Relaxed structures from a DFT study of Ge on Si's site next to P on Si's site in Si3N4 (P63/m)

They can include metastable forms, forms that only their symmetry keeps from distorting, and reference structures, such as a clean host or a free molecule. Many lattices were held, and may come from another functional. Learned potentials proposed many of the starting structures, and made any amorphous part.

A supercell with the defect (1 Ge, 96 N, 1 P and 70 Si atoms, charge -1), relaxed in r2SCAN:
168
Lattice="0 -13.173 0 11.4082 -6.5865 0 -3.8027 6.5865 11.6245" pbc="T T T"
N 8.739 -15.475 0.705
Si 10.048 -14.334 0.719
P 6.612 -13.919 0.683
N 5.204 -12.919 0.721
N 1.362 -11.196 0.725
N 8.985 -11.183 0.722
Si -0.219 -10.498 0.725
Si 7.394 -10.493 0.718
N 0.016 -8.786 0.727
N 7.598 -8.778 0.718
N 4.814 -8.746 0.725
Si 1.593 -8.094 0.729
Si 9.193 -8.116 0.72
Si 6.223 -7.736 0.723
N 1.37 -6.384 0.723
N 9.019 -6.389 0.723
N 5.17 -4.649 0.724
Si 3.594 -3.858 0.729
N 3.721 -2.24 0.742
N 0.939 -2.121 0.729
Si 2.465 -1.209 0.732
N 6.437 -15.004 2.038
N 10.39 -17.595 2.184
Si 7.909 -15.901 2.173
N 2.372 -13.369 2.179
N 9.981 -13.39 2.177
Si 5.151 -11.951 2.17
Si 2.192 -11.662 2.175
Si 9.809 -11.658 2.174
N 6.579 -10.964 2.176
N 3.77 -10.942 2.158
Si 4 -9.234 2.177
N 10.002 -8.573 2.185
N 2.427 -8.525 2.188
N 6.2 -6.795 2.182
Si 8.993 -5.451 2.182
Si 1.373 -5.439 2.181
Si 6.002 -5.069 2.164
N 2.795 -4.489 2.182
N -0.011 -4.396 2.185
N 7.608 -4.416 2.189
Si 0.189 -2.671 2.167
Ge 5.402 -14.699 3.514
N 8.683 -15.405 3.647
Si 10.04 -14.333 3.637
N 5.183 -12.884 3.61
N 1.374 -11.195 3.636
N 8.97 -11.213 3.633
Si -0.211 -10.502 3.637
Si 7.391 -10.495 3.633
N 0.008 -8.788 3.635
N 4.813 -8.752 3.633
N 7.597 -8.781 3.646
Si 1.59 -8.101 3.647
Si 9.19 -8.114 3.638
Si 6.22 -7.739 3.633
N 1.373 -6.387 3.644
N 9.024 -6.39 3.639
N 5.192 -4.588 3.627
Si 3.571 -3.943 3.614
N 0.989 -2.172 3.629
N 3.731 -2.234 3.637
Si 2.394 -1.154 3.61
Si 5.177 -12.001 5.083
Si 2.209 -11.654 5.084
N 3.795 -10.964 5.09
N 6.585 -10.988 5.09
Si 4.007 -9.251 5.088
N 2.428 -8.543 5.104
N -1.413 -6.797 5.091
N 6.192 -6.786 5.083
Si 1.372 -5.439 5.093
Si 8.996 -5.439 5.09
Si -1.596 -5.072 5.086
Si 6.02 -5.057 5.08
N -0.006 -4.394 5.093
N 2.784 -4.438 5.087
N 7.618 -4.402 5.09
Si 0.204 -2.677 5.083
Si 7.844 -2.689 5.094
N -1.384 -1.979 5.092
N 6.277 -1.973 5.099
N 2.385 -0.205 5.078
N -1.01 2.166 5.094
N 8.645 -15.36 6.549
N 5.209 -12.967 6.526
N 1.379 -11.2 6.541
N 8.979 -11.207 6.54
Si -0.206 -10.5 6.548
Si 7.397 -10.498 6.54
N 0.009 -8.785 6.546
N 4.82 -8.755 6.535
N 7.603 -8.779 6.545
Si 9.196 -8.106 6.544
Si 6.222 -7.737 6.536
N 9.02 -6.383 6.544
N 5.181 -4.615 6.535
Si 3.593 -3.914 6.528
N 1.021 -2.177 6.534
N 3.81 -2.196 6.527
Si 5.407 -1.522 6.52
Si 2.427 -1.155 6.527
Si 1.599 -8.106 6.573
Si -1.371 -7.743 6.551
N 1.399 -6.384 6.551
Si 5.185 -12.021 7.982
N 3.806 -10.977 7.981
N 6.591 -11.006 7.987
Si 4.019 -9.259 7.991
N 2.442 -8.535 8.035
N -1.403 -6.796 8.002
N 6.198 -6.788 7.988
Si 1.378 -5.43 7.996
Si -1.592 -5.073 7.996
Si 6.017 -5.062 7.989
N -0.002 -4.387 7.992
N 2.784 -4.411 7.983
N 7.608 -4.388 7.99
Si 0.212 -2.673 7.988
Si 7.826 -2.67 8
N -1.37 -1.967 7.992
N 6.238 -1.966 7.983
N 2.393 -0.205 7.984
Si -2.417 1.159 7.996
Si 2.214 1.522 7.993
N -1.011 2.174 8
Si 7.395 -10.502 9.441
N 4.889 -8.816 9.417
N 7.62 -8.786 9.446
Si 6.244 -7.744 9.437
N -2.43 -4.615 9.442
N 5.174 -4.62 9.441
Si 3.592 -3.909 9.434
N 1.016 -2.17 9.442
N 3.8 -2.195 9.423
Si -2.206 -1.513 9.445
Si 5.391 -1.523 9.43
Si 2.423 -1.153 9.437
N -2.414 0.202 9.439
N 5.212 0.201 9.433
N 1.388 1.982 9.446
N 0.026 -8.78 9.453
Si 1.609 -8.08 9.524
Si -1.363 -7.743 9.473
N 1.391 -6.356 9.458
Si -0.206 2.678 9.465
N -2.776 4.411 9.452
Si 5.186 -12.032 10.891
N 3.799 -10.996 10.882
N 6.589 -11.011 10.892
Si 4.081 -9.305 10.869
N 2.59 -8.405 10.92
N -1.419 -6.786 10.906
N 6.189 -6.797 10.893
Si 1.347 -5.382 10.887
Si -1.61 -5.08 10.903
Si 6.014 -5.066 10.897
N -0.028 -4.365 10.901
N 2.772 -4.385 10.884
N 7.602 -4.389 10.891
Si 0.203 -2.654 10.897
Si 7.808 -2.665 10.906
N 6.21 -1.98 10.881
N -1.37 -1.945 10.9
N 2.4 -0.21 10.889
Si -2.419 1.158 10.896
Si 2.197 1.516 10.907
N -1.004 2.126 10.889
